Relaxed surfaces of GeLa2Te2Ba (P-3m1)

Miller indices refer to the conventional cell with roughly a = 4.6 Å, c = 11.8 Å. A slab's termination, or an adsorbate's site, needn't be the most stable one. Unless it was free, the lattice is the bulk crystal's, which may come from another functional.

A (01-12) slab (5 Ba, 5 Ge, 10 La and 10 Te atoms), relaxed in r2SCAN:
30
Lattice="4.6251 0 0 0 14.2024 0 0 0 29.3837" pbc="T T F"
Te 2.313 7.392 7.807
Ba 0 4.747 7.941
Te 2.313 2.185 8.102
La 0 9.891 8.137
Ge 2.313 11.88 8.32
La 0 14.013 8.435
Ba 2.313 7.063 11.27
Te 0 9.632 11.314
La 2.313 12.085 11.336
Te 0 4.513 11.387
Ge 0 0.001 11.469
La 2.313 2.093 11.542
La 0 0.162 14.58
Ge 2.313 2.259 14.692
Te 2.313 6.792 14.721
Ba 0 9.36 14.692
Te 2.313 11.929 14.662
La 0 4.357 14.804
La 2.313 2.425 17.842
Ge 0 4.517 17.914
Te 0 0.006 17.997
La 2.313 6.636 18.048
Te 0 9.089 18.07
Ba 2.313 11.658 18.114
La 0 4.708 20.948
Ge 2.313 6.841 21.063
La 0 8.83 21.247
Te 2.313 2.333 21.281
Ba 0 13.974 21.443
Te 2.313 11.329 21.577

A (01-13) slab (10 Ba, 10 Ge, 20 La and 20 Te atoms), relaxed in r2SCAN:
60
Lattice="9.2501 0 0 -2.3125 16.7906 0 0 0 29.788" pbc="T T F"
Ba 0.001 3.404 7.89
Te 2.328 1.331 8.527
Te 6.921 1.333 8.527
La 2.313 15.964 9.295
La 6.936 15.952 9.325
Ge 0.005 13.853 9.64
Ge 4.62 13.851 9.639
La 2.309 11.913 9.845
La 6.941 11.91 9.836
Te -0.001 9.398 9.886
Te 4.626 9.444 9.909
Ba 2.36 6.937 10.593
Ba 6.891 6.936 10.594
Te 0.001 4.455 11.07
Te 4.625 4.449 11.199
La 2.34 2.084 11.835
La 6.91 2.084 11.835
Ge 0 0.012 12.247
Ge 4.625 0.007 12.236
La -0.004 14.706 12.538
La 4.629 14.706 12.538
Te 2.313 12.314 13.021
Te 6.937 12.311 13.01
Ba 0.001 9.8 13.372
Ba 4.624 9.803 13.393
Te 2.302 7.302 13.945
Te 6.948 7.303 13.946
La 4.625 4.929 14.544
La 0 4.93 14.569
Ge 2.313 2.866 14.894
Ge 6.938 2.866 14.894
La 0 0.804 15.244
La 4.625 0.803 15.219
Te 0.01 15.222 15.843
Te 4.615 15.221 15.842
Ba 2.311 12.724 16.416
Ba 6.939 12.72 16.395
Te 0 10.21 16.767
Te 4.626 10.213 16.778
La 2.316 7.817 17.25
La 6.934 7.818 17.251
Ge 4.625 5.721 17.541
Ge 0 5.726 17.552
La 2.285 3.649 17.953
La 6.966 3.649 17.953
Te 0 1.284 18.589
Te 4.625 1.278 18.718
Ba -0.047 15.586 19.195
Ba 4.672 15.587 19.194
La 0.004 10.611 19.943
Te 2.313 13.125 19.902
Te 6.936 13.079 19.879
La 4.622 10.613 19.952
Ge 2.308 8.67 20.148
Ge 6.943 8.672 20.149
La -0.001 6.559 20.493
La 4.626 6.572 20.463
Te 2.297 4.402 21.261
Te 6.954 4.4 21.261
Ba 4.624 2.329 21.898

A (01-11) slab (8 Ba, 8 Ge, 16 La and 16 Te atoms), relaxed in r2SCAN:
48
Lattice="9.2501 0 0 -2.3125 12.3926 0 0 0 30.9617" pbc="T T F"
Ba 0.001 6.141 7.642
Te 2.289 8.338 8.302
Te 6.963 8.341 8.294
La 0 10.489 9.335
La 4.624 10.476 9.307
Ge 2.325 12.353 10.055
Ge 6.926 12.365 10.062
Te 0 4.372 10.596
La 2.329 1.919 10.705
La 6.921 1.915 10.707
Te 4.625 4.25 11.012
Ba 2.363 6.8 11.438
Ba 6.887 6.802 11.435
Te 0.001 9.267 12.295
Te 4.624 9.296 12.28
La 2.305 11.65 12.99
La 6.943 11.654 12.989
Ge 2.304 1.283 13.661
Ge 6.944 1.277 13.68
La 0.001 3.274 14.294
La 4.623 3.293 14.261
Te 2.297 5.659 14.771
Te 6.953 5.661 14.762
Ba -0.003 8.14 15.483
Ba 4.628 8.136 15.479
Te 2.328 10.617 16.191
Te 6.922 10.616 16.2
La 2.314 0.591 16.701
La 6.937 0.61 16.667
Ge -0.007 2.607 17.281
Ge 4.633 2.601 17.301
La 2.32 4.627 17.972
La 6.932 4.623 17.972
Te 0.001 6.98 18.682
Te 4.624 7.01 18.667
Ba 2.263 9.476 19.523
Ba 6.989 9.475 19.527
Te 0 12.026 19.95
La 0.017 1.969 20.255
La 4.609 1.965 20.257
Te 4.625 11.905 20.365
Ge 2.3 3.923 20.907
Ge 6.95 3.911 20.9
La 4.625 5.787 21.627
La 0.001 5.8 21.655
Te 2.336 7.939 22.66
Te 6.912 7.935 22.668
Ba 4.624 10.136 23.32
